Relaxed structures from a DFT study of P substituting for Si at the Σ5 (310)[001] symmetric tilt grain boundary in fluorite CoSi2

They can include metastable forms and reference structures, such as a clean host or a free molecule. Learned potentials proposed many of the starting structures, and made any amorphous part.

A slab (58 Co and 116 Si atoms, net moment 0.9 μB), relaxed in r2SCAN with the first 30 atoms held:
174
Lattice="10.6311 0 0 0 8.4046 0 0 0 37.41" pbc="T T F"
Co 8.067 4.074 16.045
Si 1.344 8.139 16.164
Si 9.346 8.125 16.172
Si 1.404 2.187 16.713
Si 9.239 2.201 16.705
Co 5.44 6.574 16.734
Si 6.723 2.365 16.77
Si 3.931 2.54 16.78
Co 0.066 6.302 16.896
Co 10.599 3.744 17.556
Si 6.369 4.648 17.812
Co 4.032 4.795 17.834
Si 8.862 5.316 17.937
Co 2.718 0.79 18.036
Si 1.79 5.16 17.973
Si 3.649 7.077 18.015
Si 7.239 7.159 17.986
Co 8.003 0.861 18.071
Si 0.05 6.97 18.975
Si 9.291 2.719 19.149
Si 6.713 2.516 19.182
Si 1.285 2.681 19.154
Si 3.923 2.696 19.159
Co 5.461 6.512 19.225
Co 7.825 4.416 19.842
Si 6.624 0.042 19.986
Si 4.031 0.055 19.976
Si 9.226 0.244 19.969
Si 1.411 0.268 19.961
Co 2.617 4.339 19.97
Si 10.622 1.448 6.504
Co 5.287 1.533 6.808
Si 9.371 5.75 6.824
Si 1.229 5.725 6.863
Si 3.936 5.68 6.882
Co 2.614 4.083 7.545
Co 7.977 4.1 7.561
Si 1.394 8.197 7.587
Si 9.218 8.178 7.566
Si 3.966 8.306 7.597
Si 6.633 8.349 7.654
Co 5.323 6.604 8.299
Si 1.301 2.382 8.418
Si 3.968 2.435 8.4
Si 6.643 2.421 8.401
Si 9.284 2.43 8.398
Co 0 6.636 8.54
Si 3.979 4.898 9.248
Si 6.645 4.932 9.205
Si 9.268 4.924 9.246
Co 2.662 0.712 9.265
Co 7.988 0.727 9.275
Si 1.341 4.91 9.271
Co 5.308 3.253 10.104
Co 10.616 3.251 10.077
Si 4.024 7.426 10.056
Si 6.633 7.428 10.065
Si 1.349 7.459 10.143
Si 9.289 7.467 10.153
Si 1.318 1.562 10.93
Si 3.994 1.557 10.922
Si 6.642 1.575 10.928
Si 9.314 1.562 10.945
Co 2.695 5.769 10.935
Co 7.941 5.765 10.936
Si 1.345 4.071 11.759
Si 3.99 4.077 11.796
Si 6.628 4.087 11.775
Si 9.278 4.07 11.752
Co 0.016 8.283 11.82
Co 5.321 8.269 11.762
Co 2.665 2.381 12.606
Co 7.961 2.401 12.621
Si 1.354 6.592 12.634
Si 9.294 6.599 12.62
Si 3.992 6.599 12.668
Si 6.652 6.604 12.656
Si 9.287 0.722 13.433
Co 10.616 4.896 13.412
Si 1.371 0.692 13.461
Si 4.014 0.725 13.472
Si 6.625 0.729 13.463
Co 5.31 4.905 13.507
Si 1.278 3.175 14.248
Si 9.323 3.198 14.279
Si 3.928 3.255 14.292
Si 6.683 3.259 14.304
Co 8.012 7.484 14.347
Co 2.679 7.458 14.372
Si 6.72 5.722 15.085
Si 9.321 5.746 15.105
Si 1.323 5.762 15.054
Co 10.624 1.396 15.155
Co 5.311 1.634 15.223
Si 3.959 5.67 15.24
Si 6.65 8.329 15.945
Co 2.46 4.046 15.96
Si 4.025 8.331 15.982
Co 5.303 1.79 20.724
Co 10.595 1.862 20.808
Si 1.342 6.002 20.832
Si 9.251 6.01 20.796
Si 3.962 5.98 20.881
Si 6.672 6.017 21.015
Si 9.232 3.541 21.623
Co 2.639 7.731 21.639
Si 1.317 3.527 21.664
Si 3.971 3.489 21.673
Si 6.605 3.496 21.661
Co 7.997 7.736 21.68
Si 1.294 0.997 22.507
Si 3.972 1.006 22.493
Si 6.629 0.996 22.491
Si 9.309 1.012 22.526
Co 10.584 5.201 22.466
Co 5.294 5.159 22.57
Co 2.631 2.673 23.337
Co 7.952 2.682 23.324
Si 1.299 6.878 23.329
Si 3.964 6.877 23.333
Si 6.642 6.881 23.381
Si 9.285 6.879 23.375
Co 10.615 0.149 24.205
Co 5.305 0.165 24.157
Si 3.948 4.339 24.217
Si 6.635 4.342 24.224
Si 1.277 4.352 24.183
Si 9.286 4.351 24.182
Si 1.302 1.843 25.021
Si 3.98 1.845 25.014
Si 6.631 1.836 25.025
Si 9.271 1.835 25.037
Co 2.622 6.043 25.009
Co 7.96 6.023 25.059
Si 3.955 7.727 25.812
Co 5.305 3.519 25.909
Co 10.578 3.51 25.917
Si 1.311 7.727 25.886
Si 6.636 7.748 25.858
Si 9.275 7.723 25.883
Co 2.672 1.002 26.696
Co 7.946 1.01 26.742
Si 1.287 5.222 26.662
Si 3.975 5.244 26.699
Si 6.621 5.215 26.736
Si 9.222 5.16 26.755
Si 1.31 2.625 27.541
Co 5.277 6.981 27.515
Si 3.987 2.676 27.578
Si 6.623 2.676 27.567
Co 10.588 6.852 27.564
Si 9.293 2.683 27.652
Co 2.607 4.355 28.27
Si 1.345 0.142 28.366
Si 9.263 0.126 28.389
Si 3.981 0.202 28.408
Si 6.633 0.242 28.51
Co 7.849 4.357 28.515
Si 6.558 6.193 29.104
Si 1.317 5.984 29.221
Si 3.993 6.004 29.24
Si 9.356 5.969 29.198
Co 0.041 1.746 29.266
Co 5.298 1.982 29.41
Si 1.244 3.542 29.935
Co 2.629 7.675 29.988
Si 3.663 3.46 30.098
Co 8.034 7.599 30.102
Si 7.223 2.896 30.229
Co 9.469 3.586 30.247
Co 5.647 4.516 30.301
Si 3.751 1.008 30.724
Si 8.989 1.198 30.655
Si 7.848 5.277 30.961
